Relaxed point defects in Y2MoO6 (C2/c)

Each is one defect in a periodic cell, named by the atoms that it adds and removes. Nearby atoms may have rearranged, and its site needn't be the most stable one. Unless it was free, the lattice is the bulk crystal's, which may come from another functional.

Ge in place of one Y atom (GeMo8O48Y15, charge +1), loosely relaxed in r2SCAN:
72
Lattice="6.4942 5.5163 5.0859 -6.4942 5.5163 -5.0859 -3.3938 0 10.1535" pbc="T T T"
Y -4.382 4.196 -3.102
O -5.857 5.174 -1.976
O -3.216 6.063 -1.878
O -3.188 3.23 -1.195
O -1.55 7.894 -0.674
Y -5.248 6.748 -0.632
O -0.967 2.385 -0.109
O -1.322 5.079 0.099
Mo -2.685 3.974 0.38
O -6.837 5.714 0.466
O -4.115 4.985 0.658
Ge -0.425 1.277 1.27
Y -0.425 7.037 1.268
O -4.174 7.754 1.302
O -2.499 3.198 1.994
Y -6.131 4.23 1.993
O -1.886 8.492 2.104
Mo 1.836 3.976 2.155
O 0.474 5.081 2.437
O 0.115 2.387 2.646
O -2.176 5.907 2.616
Mo -3.511 7.073 2.853
O -7.699 5.323 3.076
O -4.938 6.072 3.229
O 0.699 7.899 3.21
O 2.34 3.231 3.729
Y -1.287 4.015 3.794
Y -1.206 9.818 3.81
O -5.04 3.218 3.905
O 2.363 6.064 4.412
O -3.219 7.951 4.409
O 5.002 5.166 4.501
Y -7.034 6.877 4.508
O -2.73 2.613 4.695
Mo 0.928 7.056 4.788
O -0.378 5.852 5.01
O -3.067 5.152 5.144
Mo -4.374 3.971 5.422
O -0.644 8.42 5.508
Y 3.531 4.195 5.638
O -8.867 5.95 5.619
O -0.134 3.12 5.689
O -5.849 4.957 5.746
Y -2.121 1.195 6.344
Y -2.123 6.997 6.344
O 1.661 7.799 6.288
O -5.905 7.799 6.4
O 1.604 4.958 6.943
O -4.111 3.12 7.002
O 4.62 5.948 7.064
O -3.6 8.419 7.182
Mo 0.129 3.972 7.268
O -1.178 5.154 7.545
O -3.868 5.851 7.677
Mo -5.173 7.055 7.901
O -1.515 2.613 7.994
Y 2.791 6.876 8.181
O -1.027 7.952 8.279
O 0.794 3.219 8.785
Y -2.958 4.016 8.895
Y -3.036 9.817 8.877
O 0.693 6.072 9.458
O 3.456 5.321 9.612
Mo -0.733 7.074 9.835
O -2.069 5.908 10.072
O -2.359 8.494 10.587
O -1.746 3.199 10.696
Y 1.888 4.23 10.696
O -0.07 7.754 11.385
O -0.129 4.987 12.03
O 2.594 5.715 12.22
Y 1.006 6.746 13.319

Ge in place of one Y atom (GeMo8O48Y15, charge -1), loosely relaxed in r2SCAN:
72
Lattice="6.4942 5.5163 5.0859 -6.4942 5.5163 -5.0859 -3.3938 0 10.1535" pbc="T T T"
Y -4.395 4.224 -3.132
O -5.981 5.296 -2.136
O -3.255 6.087 -1.862
O -3.315 3.249 -1.251
O -1.536 7.992 -0.721
Y -5.229 6.784 -0.61
O -1.04 2.537 -0.433
O -1.39 5.075 -0.009
Mo -2.66 3.932 0.306
O -6.834 5.72 0.397
O -4.131 4.91 0.685
Ge -0.449 7.321 1.239
Y -0.431 1.173 1.274
O -4.123 7.742 1.281
O -2.342 3.046 1.872
Y -6.087 4.24 1.933
O -1.802 8.431 2.071
Mo 1.805 3.937 2.237
O 0.54 5.083 2.561
O -2.28 5.788 2.624
Mo -3.483 7.036 2.834
O -7.684 5.322 2.934
O 0.186 2.544 2.978
O -4.984 6.125 3.24
O 0.689 8.02 3.306
O 2.478 3.241 3.783
O -5.025 3.283 3.845
Y -1.25 4.012 3.777
Y -1.268 9.83 3.833
O 2.395 6.086 4.411
O -3.161 7.951 4.367
Y -6.96 6.816 4.469
O -2.738 2.61 4.66
O 5.12 5.29 4.678
Mo 0.935 7.065 4.785
O -0.393 5.881 4.994
O -3.047 5.173 5.17
Mo -4.335 3.967 5.388
O -8.526 5.694 5.473
O -0.67 8.44 5.551
Y 3.529 4.226 5.677
O -0.176 3.079 5.765
O -5.797 4.929 5.778
Y -2.126 1.192 6.347
Y -2.131 7.019 6.35
O 1.625 7.756 6.328
O -5.881 7.755 6.377
O -4.08 3.075 6.936
O 1.539 4.929 6.92
O 4.273 5.687 7.226
O -3.598 8.439 7.167
Mo 0.075 3.97 7.314
O -1.212 5.178 7.533
O -3.876 5.877 7.705
Mo -5.191 7.067 7.922
O -1.515 2.611 8.036
Y 2.711 6.813 8.23
O -1.098 7.956 8.337
O 0.767 3.287 8.856
Y -3.003 4.008 8.921
Y -2.977 9.837 8.87
O 0.73 6.119 9.452
O 3.435 5.318 9.766
Mo -0.764 7.033 9.861
O -1.979 5.794 10.071
O -2.464 8.438 10.635
O -1.909 3.057 10.826
Y 1.835 4.238 10.764
O -0.131 7.745 11.41
O -0.119 4.918 12.008
O 2.583 5.719 12.301
Y 0.976 6.782 13.307

Ge in place of one Y atom (GeMo8O48Y15, atomic moments summing to 0.8 μB), loosely relaxed in r2SCAN:
72
Lattice="6.4942 5.5163 5.0859 -6.4942 5.5163 -5.0859 -3.3938 0 10.1535" pbc="T T T"
Y -4.345 4.199 -3.175
O -5.97 5.267 -2.111
O -3.151 5.969 -1.964
O -3.362 3.24 -1.192
Ge -5.658 6.598 -0.872
O -1.545 7.913 -0.682
O -1.031 2.579 -0.464
O -1.337 5.146 0.055
Mo -2.638 3.947 0.326
O -6.795 5.832 0.314
O -4.051 4.879 0.81
Y -0.463 1.19 1.209
Y -0.439 6.975 1.259
O -4.242 7.883 1.465
O -2.262 3.042 1.858
Y -6.045 4.257 1.93
O -1.848 8.432 2.067
Mo 1.882 4.002 2.205
O 0.463 5.055 2.496
O -2.186 5.887 2.591
O -7.66 5.346 2.881
Mo -3.518 7.074 2.86
O 0.067 2.378 3.166
O 0.664 7.921 3.199
O -4.948 6.086 3.292
O 2.492 3.269 3.682
O -5 3.298 3.803
Y -1.273 4.045 3.845
Y -1.363 9.76 3.783
O 2.387 6.054 4.353
O -3.168 7.999 4.389
Y -6.951 6.818 4.476
O -2.762 2.624 4.651
O 5.123 5.296 4.664
Mo 0.969 7.075 4.76
O -0.354 5.911 5.018
O -3.007 5.189 5.138
Mo -4.31 3.98 5.352
O -8.53 5.689 5.478
O -0.627 8.491 5.516
Y 3.532 4.19 5.672
O -5.78 4.93 5.735
O -0.303 3.184 5.839
O 1.674 7.773 6.284
Y -2.139 1.269 6.373
Y -2.099 7.039 6.361
O -5.89 7.815 6.401
O -4.042 3.1 6.91
O 1.546 4.996 6.941
O 4.279 5.681 7.2
O -3.56 8.456 7.176
Mo 0.102 4.021 7.354
O -1.196 5.221 7.609
O -3.834 5.891 7.665
Mo -5.19 7.049 7.906
O -1.538 2.615 8.103
Y 2.719 6.811 8.212
O -1.026 7.962 8.312
O 0.757 3.295 8.896
Y -2.988 4.044 8.881
Y -2.95 9.843 8.868
O 0.719 6.135 9.463
O 3.46 5.341 9.765
Mo -0.764 7.063 9.854
O -2.045 5.836 10.124
O -2.348 8.408 10.567
Y 1.879 4.239 10.766
O -1.939 3.012 10.916
O -0.055 7.78 11.378
O -0.117 5.018 11.926
O 2.597 5.743 12.296
Y 1.001 6.804 13.293

Ge in place of one Y atom (GeMo8O48Y15, charge +1), loosely relaxed in HSE06:
72
Lattice="6.4942 5.5163 5.0859 -6.4942 5.5163 -5.0859 -3.3938 0 10.1535" pbc="T T T"
Y -4.388 4.188 -3.1
O -5.842 5.16 -1.957
O -3.197 6.074 -1.893
O -3.163 3.227 -1.182
O -1.547 7.885 -0.698
Y -5.249 6.737 -0.633
O -0.953 2.372 -0.12
O -1.327 5.067 0.11
Mo -2.679 3.973 0.38
O -6.835 5.713 0.472
O -4.095 4.971 0.647
Ge -0.424 1.281 1.268
Y -0.425 7.048 1.268
O -4.143 7.746 1.299
O -2.499 3.201 1.977
Y -6.142 4.229 1.993
O -1.871 8.502 2.096
Mo 1.83 3.974 2.154
O 0.477 5.069 2.425
O -2.178 5.917 2.623
O 0.102 2.374 2.656
Mo -3.502 7.074 2.844
O -7.7 5.329 3.08
O -4.918 6.094 3.214
O 0.696 7.889 3.235
O 2.313 3.227 3.716
Y -1.291 4.012 3.791
Y -1.199 9.819 3.817
O -5.011 3.234 3.904
O 2.345 6.075 4.428
O -3.221 7.949 4.383
O 4.988 5.155 4.486
Y -7.045 6.891 4.502
O -2.713 2.611 4.69
Mo 0.923 7.052 4.798
O -0.375 5.863 5
O -3.076 5.147 5.156
Mo -4.372 3.977 5.417
O -0.657 8.427 5.517
Y 3.538 4.188 5.635
O -8.871 5.946 5.629
O -0.132 3.128 5.709
O -5.837 4.941 5.737
Y -2.121 1.196 6.344
Y -2.122 7.008 6.344
O 1.632 7.788 6.295
O -5.877 7.789 6.395
O -4.113 3.128 6.979
O 1.592 4.942 6.952
O 4.626 5.945 7.057
O -3.588 8.426 7.173
Mo 0.127 3.977 7.272
O -1.169 5.147 7.532
O -3.87 5.863 7.688
Mo -5.168 7.051 7.892
O -1.531 2.611 7.998
Y 2.8 6.891 8.187
O -1.025 7.95 8.307
O 0.766 3.234 8.785
Y -2.953 4.012 8.898
Y -3.045 9.82 8.872
O 0.674 6.093 9.473
O 3.456 5.328 9.607
Mo -0.742 7.073 9.845
O -2.067 5.918 10.066
O -2.374 8.503 10.594
O -1.746 3.202 10.711
Y 1.898 4.229 10.697
O -0.102 7.746 11.39
O -0.149 4.973 12.04
O 2.593 5.714 12.215
Y 1.005 6.736 13.321

Ge in place of one Y atom (GeMo8O48Y15, atomic moments summing to 0.9 μB), loosely relaxed in HSE06:
72
Lattice="6.4942 5.5163 5.0859 -6.4942 5.5163 -5.0859 -3.3938 0 10.1535" pbc="T T T"
Y -4.384 4.157 -3.095
O -5.847 5.14 -1.966
O -3.197 6.073 -1.915
O -3.194 3.248 -1.256
O -1.551 7.89 -0.714
Y -5.211 6.678 -0.601
O -0.946 2.345 -0.123
O -1.264 5.046 0.114
Mo -2.715 3.916 0.388
O -6.868 5.724 0.448
O -4.197 4.994 0.673
Y -0.457 6.982 1.218
Ge -0.412 1.277 1.273
O -4.156 7.778 1.32
Y -6.08 4.259 1.942
O -2.501 3.225 2.072
O -1.863 8.495 2.075
Mo 1.837 3.955 2.17
O 0.491 5.053 2.445
O -2.168 5.936 2.64
O 0.12 2.36 2.656
Mo -3.499 7.082 2.844
O -7.682 5.333 3.068
O -4.924 6.125 3.244
O 0.688 7.861 3.211
O 2.324 3.206 3.73
Y -1.294 4 3.779
Y -1.21 9.819 3.801
O -5.008 3.247 3.9
O 2.355 6.066 4.423
O -3.205 7.968 4.378
O 4.987 5.14 4.469
Y -7.043 6.893 4.493
O -2.726 2.618 4.723
Mo 0.93 7.052 4.779
O -0.368 5.869 4.997
O -3.079 5.157 5.158
Mo -4.367 3.979 5.42
O -0.635 8.431 5.501
Y 3.542 4.194 5.639
O -8.867 5.934 5.624
O -0.14 3.131 5.727
O -5.836 4.939 5.74
Y -2.11 7.02 6.34
O 1.662 7.792 6.272
Y -2.121 1.209 6.359
O -5.862 7.79 6.384
O -4.119 3.139 6.99
O 1.585 4.948 6.952
O 4.632 5.939 7.045
O -3.571 8.441 7.163
Mo 0.117 3.987 7.282
O -1.171 5.163 7.525
O -3.857 5.875 7.674
Mo -5.169 7.045 7.884
O -1.535 2.622 8.012
Y 2.824 6.925 8.175
O -1.02 7.942 8.292
O 0.758 3.257 8.807
Y -3.014 4.022 8.946
Y -3.027 9.826 8.869
O 0.683 6.099 9.467
O 3.452 5.336 9.594
Mo -0.741 7.071 9.833
O -2.046 5.898 10.067
O -2.372 8.474 10.573
O -1.745 3.188 10.726
Y 1.902 4.246 10.694
O -0.088 7.74 11.373
O -0.143 4.958 12.051
O 2.591 5.728 12.214
Y 0.996 6.755 13.334

Ge in place of one Y atom (GeMo8O48Y15, charge -1), loosely relaxed in HSE06:
72
Lattice="6.4942 5.5163 5.0859 -6.4942 5.5163 -5.0859 -3.3938 0 10.1535" pbc="T T T"
Y -4.387 4.196 -3.138
O -6.017 5.303 -2.199
O -3.209 6.029 -1.889
O -3.509 3.158 -1.146
O -1.444 7.918 -0.677
O -1.184 2.75 -0.552
Y -5.176 6.765 -0.644
O -1.348 5.187 0.099
Mo -2.596 3.922 0.283
O -6.818 5.75 0.361
O -4.079 4.933 0.622
Ge -0.423 0.903 1.267
Y -0.419 6.994 1.275
O -4.158 7.756 1.293
O -2.411 3.149 1.862
Y -6.047 4.271 1.877
O -1.891 8.42 2.103
Mo 1.756 3.927 2.267
O 0.506 5.19 2.453
O -2.188 5.887 2.639
Mo -3.47 7.081 2.83
O -7.649 5.339 2.915
O 0.352 2.761 3.118
O -4.925 6.142 3.217
O 0.606 7.914 3.234
O 2.691 3.145 3.678
O -4.969 3.3 3.816
Y -1.251 4.043 3.8
Y -1.303 9.847 3.812
O 2.362 6.028 4.44
O -3.208 7.966 4.361
Y -6.97 6.82 4.477
O -2.697 2.613 4.629
O 5.178 5.31 4.751
Mo 0.96 7.069 4.773
O -0.343 5.904 5.013
O -3.025 5.194 5.154
Mo -4.312 3.994 5.35
O -8.515 5.663 5.474
O -0.672 8.471 5.52
Y 3.548 4.191 5.686
O -5.772 4.921 5.729
O -0.216 3.116 5.839
Y -2.118 1.214 6.349
O 1.57 7.726 6.335
Y -2.125 7.062 6.353
O -5.812 7.731 6.366
O -4.035 3.124 6.874
O 1.526 4.916 6.969
O 4.271 5.655 7.228
O -3.574 8.479 7.183
Mo 0.065 3.996 7.356
O -1.223 5.196 7.55
O -3.907 5.915 7.694
Mo -5.209 7.081 7.934
O -1.549 2.612 8.076
Y 2.732 6.817 8.225
O -1.036 7.969 8.339
O 0.723 3.302 8.888
Y -2.993 4.048 8.902
Y -2.934 9.847 8.889
O 0.684 6.141 9.478
O 3.411 5.337 9.787
Mo -0.768 7.082 9.869
O -2.051 5.89 10.065
O -2.343 8.424 10.602
O -1.829 3.157 10.845
Y 1.805 4.277 10.822
O -0.074 7.76 11.401
O -0.158 4.944 12.082
O 2.581 5.754 12.342
Y 0.941 6.773 13.344
